Relaxed surfaces of MgZr2O5 (Cmcm)

Miller indices refer to the conventional cell with roughly a = 4.0 Å, b = 10.4 Å, c = 10.4 Å. A slab's termination, or an adsorbate's site, needn't be the most stable one. Unless it was free, the lattice is the bulk crystal's, which may come from another functional.

A (110) slab (4 Mg, 20 O and 8 Zr atoms), relaxed in r2SCAN with the first 16 atoms held:
32
Lattice="5.5555 0 0 0 10.4576 0 0 0 20.9754" pbc="T T F"
O 4.604 1.19 8.812
O 4.604 4.039 8.812
Zr 5.459 5.952 9.14
Zr 5.459 9.735 9.14
Mg 0.37 2.614 9.318
O 0.816 7.843 9.489
O 1.531 0.721 9.763
O 1.531 4.507 9.763
O 5.313 5.95 11.212
O 5.313 9.736 11.212
O 0.473 2.614 11.486
Mg 0.918 7.843 11.657
Zr 1.385 0.723 11.836
Zr 1.385 4.506 11.836
O 2.24 6.419 12.164
O 2.24 9.268 12.164
O 1.289 5.935 7.595
O 1.289 9.752 7.595
O 2.061 2.614 7.778
Mg 2.284 7.843 8.105
Zr 2.711 0.686 8.177
Zr 2.711 4.543 8.177
O 3.699 6.436 8.397
O 3.699 9.25 8.397
O 3.145 1.207 12.578
O 3.145 4.022 12.578
Zr 4.133 5.915 12.798
Zr 4.133 9.771 12.798
Mg 4.56 2.614 12.87
O 4.783 7.843 13.198
O 0 0.706 13.38
O 0 4.523 13.38

A (110) slab with F added as an adsorbate (1 F, 4 Mg, 20 O and 8 Zr atoms, net moment 1 μB), relaxed in r2SCAN with the first 16 atoms held:
33
Lattice="5.5555 0 0 0 10.4576 0 0 0 20.9754" pbc="T T F"
O 1.289 5.935 6.345
O 1.289 9.752 6.345
O 2.061 2.614 6.528
Zr 2.711 0.686 6.927
Zr 2.711 4.543 6.927
Mg 2.284 7.843 6.855
O 3.699 6.436 7.147
O 3.699 9.25 7.147
O 4.604 1.19 7.562
O 4.604 4.039 7.562
Zr 5.459 5.952 7.89
Zr 5.459 9.735 7.89
Mg 0.37 2.614 8.068
O 0.816 7.843 8.239
O 1.531 0.721 8.513
O 1.531 4.507 8.513
O 5.25 5.93 9.946
O 5.358 9.76 10.024
O 0.486 2.594 10.186
Mg 0.92 7.874 10.418
Zr 1.402 0.702 10.583
Zr 1.327 4.519 10.67
O 2.234 6.402 10.898
O 2.224 9.285 11.016
O 3.244 1.19 11.222
O 3.064 4.024 11.44
Zr 4.1 5.926 11.548
Mg 4.513 2.706 11.598
Zr 4.029 9.667 11.781
O 4.855 7.782 11.864
O 5.504 4.5 12.144
O 5.497 0.888 12.166
F 3.626 9.729 13.666

A (110) slab (4 Mg, 20 O and 8 Zr atoms), relaxed in r2SCAN with the first 16 atoms held:
32
Lattice="5.5555 0 0 0 10.4576 0 0 0 20.9754" pbc="T T F"
O 1.289 5.935 6.345
O 1.289 9.752 6.345
O 2.061 2.614 6.528
Zr 2.711 0.686 6.927
Zr 2.711 4.543 6.927
Mg 2.284 7.843 6.855
O 3.699 6.436 7.147
O 3.699 9.25 7.147
O 4.604 1.19 7.562
O 4.604 4.039 7.562
Zr 5.459 5.952 7.89
Zr 5.459 9.735 7.89
Mg 0.37 2.614 8.068
O 0.816 7.843 8.239
O 1.531 0.721 8.513
O 1.531 4.507 8.513
O 5.319 6.075 10
O 5.319 9.612 10
O 0.474 2.615 10.195
Mg 1.124 7.843 10.235
Zr 1.361 0.724 10.692
Zr 1.362 4.505 10.692
O 2.305 6.382 10.83
O 2.304 9.305 10.834
O 3.105 1.191 11.482
O 3.105 4.039 11.486
Mg 4.523 2.615 11.647
Zr 4.132 5.959 11.59
Zr 4.132 9.728 11.59
O 5.548 0.705 12.162
O 5.549 4.524 12.162
O 4.548 7.844 12.235

A (110) slab (4 Mg, 20 O and 8 Zr atoms), relaxed in HSE06+D4 with the first 16 atoms held:
32
Lattice="5.5555 0 0 0 10.4576 0 0 0 20.9754" pbc="T T F"
O 1.289 5.935 6.345
O 1.289 9.752 6.345
O 2.061 2.614 6.528
Zr 2.711 0.686 6.927
Zr 2.711 4.543 6.927
Mg 2.284 7.843 6.855
O 3.699 6.436 7.147
O 3.699 9.25 7.147
O 4.604 1.19 7.562
O 4.604 4.039 7.562
Zr 5.459 5.952 7.89
Zr 5.459 9.735 7.89
Mg 0.37 2.614 8.068
O 0.816 7.843 8.239
O 1.531 0.721 8.513
O 1.531 4.507 8.513
O 5.316 6.063 9.975
O 5.316 9.624 9.975
O 0.484 2.614 10.188
Mg 1.141 7.843 10.219
Zr 1.357 0.721 10.67
Zr 1.357 4.507 10.67
O 2.302 6.374 10.808
O 2.302 9.312 10.808
O 3.105 1.185 11.436
O 3.105 4.044 11.436
Zr 4.128 5.956 11.55
Zr 4.128 9.73 11.55
Mg 4.508 2.614 11.591
O 5.54 0.69 12.124
O 5.54 4.539 12.124
O 4.533 7.843 12.172

A (110) slab with F added as an adsorbate (1 F, 4 Mg, 20 O and 8 Zr atoms, net moment 1 μB), relaxed in HSE06+D4 with the first 16 atoms held:
33
Lattice="5.5555 0 0 0 10.4576 0 0 0 20.9754" pbc="T T F"
O 1.289 5.935 6.345
O 1.289 9.752 6.345
O 2.061 2.614 6.528
Zr 2.711 0.686 6.927
Zr 2.711 4.543 6.927
Mg 2.284 7.843 6.855
O 3.699 6.436 7.147
O 3.699 9.25 7.147
O 4.604 1.19 7.562
O 4.604 4.039 7.562
Zr 5.459 5.952 7.89
Zr 5.459 9.735 7.89
Mg 0.37 2.614 8.068
O 0.816 7.843 8.239
O 1.531 0.721 8.513
O 1.531 4.507 8.513
O 5.241 5.903 9.919
O 5.359 9.787 10.008
O 0.493 2.584 10.183
Mg 0.93 7.875 10.402
Zr 1.432 0.712 10.556
Zr 1.313 4.52 10.649
O 2.217 6.391 10.884
O 2.226 9.291 10.974
O 3.256 1.172 11.183
O 3.055 4.026 11.382
Mg 4.492 2.711 11.541
Zr 4.085 5.92 11.504
Zr 4.026 9.662 11.716
O 4.834 7.774 11.787
O 5.48 4.503 12.105
O 5.524 0.889 12.16
F 3.667 9.732 13.604
